Relaxed crystal structures

Na3LiTh2S6 (C2/m), relaxed in HSE06:
{"group": "C2/m", "cell": {"a": 7.057, "b": 12.198, "c": 7.033, "beta": 109.46}, "sites": [["Na", "2a", 0, 0, 0], ["Na", "4g", 0, 0.3387, 0], ["Li", "2d", 0, 0.5, 0.5], ["Th", "4h", 0, 0.1673, 0.5], ["S", "4i", 0.2341, 0, 0.7311], ["S", "8j", 0.248, 0.3289, 0.7302]]}

NaCl (Fm-3m), relaxed in HSE06:
{"group": "Fm-3m", "cell": {"a": 5.648}, "sites": [["Na", "4a", 0, 0, 0], ["Cl", "4b", 0.5, 0.5, 0.5]]}

K2NaCl3 (P-3m1), relaxed in HSE06:
{"group": "P-3m1", "cell": {"a": 4.313, "c": 10.655}, "sites": [["K", "2d", "1/3", "2/3", 0.3224], ["Na", "1a", 0, 0, 0], ["Cl", "1b", 0, 0, 0.5], ["Cl", "2d", "1/3", "2/3", 0.8556]]}

Cs3Na2Cl5 (Immm), relaxed in HSE06:
{"group": "Immm", "cell": {"a": 4.331, "b": 5.706, "c": 26.413}, "sites": [["Cs", "2a", 0, 0, 0], ["Cs", "4j", 0.5, 0, 0.3857], ["Na", "4j", 0.5, 0, 0.2158], ["Cl", "2c", 0.5, 0.5, 0], ["Cl", "4i", 0, 0, 0.2787], ["Cl", "4j", 0.5, 0, 0.1128]]}

NaCd2InS4 (Cm), relaxed in HSE06:
{"group": "Cm", "cell": {"a": 15.29, "b": 4.149, "c": 7.418, "beta": 117.53}, "sites": [["Na", "2a", 0, 0, 0], ["Cd", "2a", 0.2431, 0, 0.5631], ["Cd", "2a", 0.7516, 0, 0.0896], ["In", "2a", 0.4946, 0, 0.5187], ["S", "2a", 0.1951, 0, 0.1908], ["S", "2a", 0.4279, 0, 0.755], ["S", "2a", 0.681, 0, 0.6891], ["S", "2a", 0.9448, 0, 0.2992]]}

NaCd2InS4 (Pmn21), relaxed in HSE06:
{"group": "Pmn2_1", "cell": {"a": 8.562, "b": 7.197, "c": 6.807}, "sites": [["Na", "2a", 0, 0.1633, 0], ["In", "2a", 0, 0.8212, 0.5044], ["Cd", "4b", 0.2526, 0.6688, 0.0028], ["S", "2a", 0, 0.1524, 0.4044], ["S", "2a", 0, 0.8062, 0.867], ["S", "4b", 0.2346, 0.6645, 0.3777]]}

Na2InAlTe4 (I-4), relaxed in HSE06:
{"group": "I-4", "cell": {"a": 7.14, "c": 11.435}, "sites": [["Na", "2a", 0, 0, 0], ["Na", "2c", 0, 0.5, 0.25], ["In", "2b", 0, 0, 0.5], ["Al", "2d", 0, 0.5, 0.75], ["Te", "8g", 0.2028, 0.2615, 0.6312]]}

Na2InAlTe4 (I-42m), relaxed in HSE06:
{"group": "I-42m", "cell": {"a": 8.298, "c": 7.058}, "sites": [["In", "2a", 0, 0, 0], ["Al", "2b", 0, 0, 0.5], ["Na", "4c", 0, 0.5, 0], ["Te", "8i", 0.177, 0.177, 0.2684]]}

Na2InAlTe4 (I-4), relaxed in HSEsol:
{"group": "I-4", "cell": {"a": 7.15, "c": 11.011}, "sites": [["Na", "2a", 0, 0, 0], ["Na", "2c", 0, 0.5, 0.25], ["In", "2b", 0, 0, 0.5], ["Al", "2d", 0, 0.5, 0.75], ["Te", "8g", 0.203, 0.2607, 0.6312]]}

Na2InAlTe4 (I-42m), relaxed in HSEsol:
{"group": "I-42m", "cell": {"a": 8.18, "c": 6.983}, "sites": [["In", "2a", 0, 0, 0], ["Al", "2b", 0, 0, 0.5], ["Na", "4c", 0, 0.5, 0], ["Te", "8i", 0.1791, 0.1791, 0.2675]]}
